Relaxed surfaces of Zr2P4O11F6 (C2/m)

Miller indices refer to the conventional cell with roughly a = 14.5 Å, b = 5.5 Å, c = 18.5 Å, beta = 121.4°. A slab's termination, or an adsorbate's site, needn't be the most stable one. Unless it was free, the lattice is the bulk crystal's, which may come from another functional.

A (001) slab (12 F, 22 O, 8 P and 4 Zr atoms), relaxed in r2SCAN+rVV10:
46
Lattice="5.4685 0 0 -2.7342 7.4873 0 0 0 29.9738" pbc="T T F"
F 2.734 6.449 7.512
F 2.734 1.596 7.985
F 0 2.777 8.796
P 2.734 0.974 9.38
O -1.254 4.785 9.356
O 1.254 4.785 9.356
Zr 2.734 6.212 9.399
O 1.463 0.244 9.608
O 4.005 0.244 9.608
P 0 4.025 9.71
F 2.734 2.232 10.26
O 0 3.496 11.121
O 2.734 6.058 11.515
F 0 7.415 12.361
P 2.734 5.536 12.924
O 1.475 1.886 13.068
O 3.993 1.886 13.068
Zr 0 3.341 13.189
O -1.475 4.779 13.286
O 1.475 4.779 13.286
P 2.734 1.11 13.366
F 2.734 6.78 13.849
O 2.734 0.471 14.732
O 0 3.126 15.242
F 2.734 4.304 16.125
P 0 2.487 16.608
O -1.475 6.306 16.688
O 1.475 6.306 16.688
Zr 2.734 0.256 16.784
O 1.259 1.711 16.905
O 4.209 1.711 16.905
P 2.734 5.548 17.05
F 0 3.669 17.613
O 2.734 5.027 18.459
O 2.734 0.101 18.853
F 0 1.364 19.713
P 0 7.059 20.264
O 1.271 3.353 20.366
O 4.198 3.353 20.366
P 0 2.623 20.594
Zr 2.734 4.872 20.575
O -1.254 6.3 20.618
O 1.254 6.3 20.618
F 2.734 0.82 21.178
F 0 2.001 21.989
F 2.734 4.635 22.462

A (100) slab (24 F, 44 O, 16 P and 8 Zr atoms), relaxed in r2SCAN+rVV10:
92
Lattice="5.4685 0 0 0 17.9075 0 0 0 29.9038" pbc="T T F"
F 0 1.83 7.442
F 2.734 6.313 8.154
F 0 11.061 8.759
F 0 0.099 9.035
P 0 1.628 8.962
F 2.734 15.749 9.341
O 1.278 2.166 9.492
O 4.19 2.166 9.492
P 2.734 6.13 9.685
O 2.734 4.644 9.931
O 1.476 6.813 10.175
O 3.993 6.813 10.175
P 0 10.84 10.284
O 0 9.34 10.479
O 1.26 11.495 10.796
O 4.208 11.495 10.796
Zr 2.734 2.777 10.91
P 2.734 15.511 10.864
O 2.734 14.014 11.054
Zr 0 7.514 11.438
O 1.475 16.166 11.379
O 3.994 16.166 11.379
F 0 0.743 11.741
F 2.734 1.018 11.7
O 1.259 3.503 12.144
O 4.21 3.503 12.144
Zr 2.734 12.204 12.07
O 0 5.671 12.399
P 0 4.181 12.629
Zr 0 16.918 12.593
O 1.475 8.209 12.72
O 3.994 8.209 12.72
O 2.734 10.371 13.033
P 2.734 8.874 13.22
O 1.26 12.912 13.327
O 4.209 12.912 13.327
O 0 15.075 13.622
P 0 13.586 13.826
F 2.734 5.648 13.883
O 1.454 17.561 13.993
O 4.015 17.561 13.993
F 0 4.004 14.165
F 2.734 1.738 14.329
P 2.734 0.217 14.485
F 0 10.3 14.544
F 2.734 8.65 14.754
F 2.734 15.013 15.149
P 2.734 5.538 15.419
F 0 13.363 15.36
F 2.734 4.017 15.575
F 0 1.752 15.739
O 1.454 6.102 15.911
O 4.015 6.102 15.911
F 2.734 0.108 16.02
P 0 10.077 16.078
O 0 8.588 16.282
O 1.26 10.75 16.577
O 4.209 10.75 16.577
P 2.734 14.789 16.684
O 2.734 13.292 16.87
O 1.475 15.454 17.184
O 3.994 15.454 17.184
P 0 1.574 17.275
Zr 0 6.745 17.31
O 0 0.084 17.505
O 1.259 2.252 17.76
O 4.21 2.252 17.76
Zr 2.734 11.459 17.834
F 2.734 4.737 18.204
F 0 5.013 18.162
O 1.475 7.497 18.525
O 3.994 7.497 18.525
Zr 0 16.149 18.465
O 2.734 9.649 18.849
Zr 2.734 2.979 18.994
P 2.734 8.152 19.04
O 1.26 12.168 19.108
O 4.208 12.168 19.108
O 0 14.323 19.425
P 0 12.823 19.62
O 1.476 16.85 19.729
O 3.993 16.85 19.729
O 2.734 1.111 19.972
P 2.734 17.533 20.219
O 1.278 3.59 20.412
O 4.19 3.59 20.412
F 2.734 7.914 20.563
P 0 4.128 20.942
F 0 5.657 20.869
F 0 12.602 21.145
F 2.734 17.35 21.75
F 0 3.925 22.462

A (201) slab (36 F, 66 O, 24 P and 12 Zr atoms), relaxed in r2SCAN+rVV10:
138
Lattice="5.4685 0 0 -2.7342 22.7593 0 0 0 32.9034" pbc="T T F"
F 2.734 18.676 7.499
F 0 14.244 8.269
F 2.734 9.455 8.98
P 2.734 19.053 8.99
F 0 22.364 9.032
O -1.481 19.867 9.213
O 1.481 19.867 9.213
F 0 5.055 9.512
P 0 14.476 9.791
O 2.734 17.754 9.754
O -1.26 15.252 10.092
O 1.26 15.252 10.092
Zr 0 20.871 10.219
O 0 13.1 10.416
P 2.734 9.773 10.488
O 1.476 10.578 10.734
O 3.992 10.578 10.734
F 0 1.145 10.983
P 0 5.282 11.026
O 2.734 8.448 11.202
Zr 2.734 16.24 11.165
O 1.278 5.947 11.389
O 4.191 5.947 11.389
O -1.462 21.84 11.419
O 1.462 21.84 11.419
F 0 3.836 11.526
O 0 19.343 11.683
P 2.734 22.55 11.694
Zr 0 11.564 11.788
O -1.259 17.227 12.217
O 1.259 17.227 12.217
P 0 18.038 12.428
F 2.734 1.635 12.462
O 2.734 14.702 12.542
Zr 2.734 6.886 12.611
O -1.474 12.545 12.869
O 1.474 12.545 12.869
F 0 0.232 13.165
O 0 10.027 13.182
P 2.734 13.324 13.155
F 2.734 19.782 13.247
O 1.259 7.893 13.631
O 4.209 7.893 13.631
F 2.734 5.381 13.818
F 0 5.178 13.944
P 0 8.688 13.875
F 0 18.392 13.938
P 2.734 1.906 13.988
F 0 15.029 14.007
O 1.474 2.692 14.253
O 3.994 2.692 14.253
O 2.734 0.547 14.642
F 2.734 10.453 14.686
F 2.734 13.556 14.689
P 2.734 20.026 14.778
O -1.476 20.811 15.057
O 1.476 20.811 15.057
Zr 0 3.741 15.229
F 0 9.005 15.39
O 2.734 18.652 15.401
P 0 15.318 15.529
O -1.259 16.117 15.781
O 1.259 16.117 15.781
F 2.734 6.831 16.133
Zr 0 21.827 16.1
P 2.734 10.787 16.188
O 0 13.976 16.208
O 1.455 4.733 16.404
O 4.013 4.733 16.404
O 1.455 11.471 16.5
O 4.013 11.471 16.5
O 0 2.228 16.696
P 2.734 5.418 16.715
F 2.734 9.373 16.77
Zr 2.734 17.136 16.803
O 1.259 0.087 17.123
O 4.209 0.087 17.123
P 0 0.887 17.375
F 0 7.2 17.514
O 0 20.312 17.502
Zr 0 12.463 17.674
O -1.258 18.152 17.846
O 1.258 18.152 17.846
P 0 18.937 18.125
F 2.734 2.649 18.214
F 2.734 5.751 18.217
O 2.734 15.657 18.261
O -1.474 13.512 18.65
O 1.474 13.512 18.65
F 0 1.176 18.896
P 2.734 14.298 18.916
P 0 7.516 19.028
F 0 11.026 18.96
F 2.734 20.572 18.965
F 2.734 10.823 19.085
O 1.259 8.311 19.273
O 4.209 8.311 19.273
P 2.734 2.88 19.749
O 0 6.177 19.721
F 0 15.973 19.738
F 0 19.181 19.656
O 1.474 3.66 20.034
O 3.994 3.66 20.034
Zr 2.734 9.319 20.292
O 2.734 1.503 20.361
F 2.734 14.569 20.441
P 2.734 20.926 20.475
O -1.475 21.737 20.686
O 1.475 21.737 20.686
Zr 0 4.641 21.115
P 0 16.414 21.209
O 2.734 19.621 21.22
F 0 12.368 21.377
O 1.278 10.257 21.515
O 4.191 10.257 21.515
O -1.272 17.124 21.484
O 1.272 17.124 21.484
O 2.734 7.757 21.701
Zr 0 22.724 21.738
P 0 10.922 21.877
F 0 15.06 21.92
O 1.476 5.626 22.17
O 3.992 5.626 22.17
P 2.734 6.431 22.415
O 0 3.105 22.487
Zr 2.734 18.093 22.684
O 1.26 0.952 22.811
O 4.209 0.952 22.811
P 0 1.728 23.112
O 0 21.21 23.149
F 0 11.15 23.392
O -1.253 19.096 23.691
O 1.253 19.097 23.691
F 2.734 6.75 23.923
F 2.734 16.6 23.871
P 0 19.911 23.914
F 0 1.96 24.634
F 0 20.288 25.404
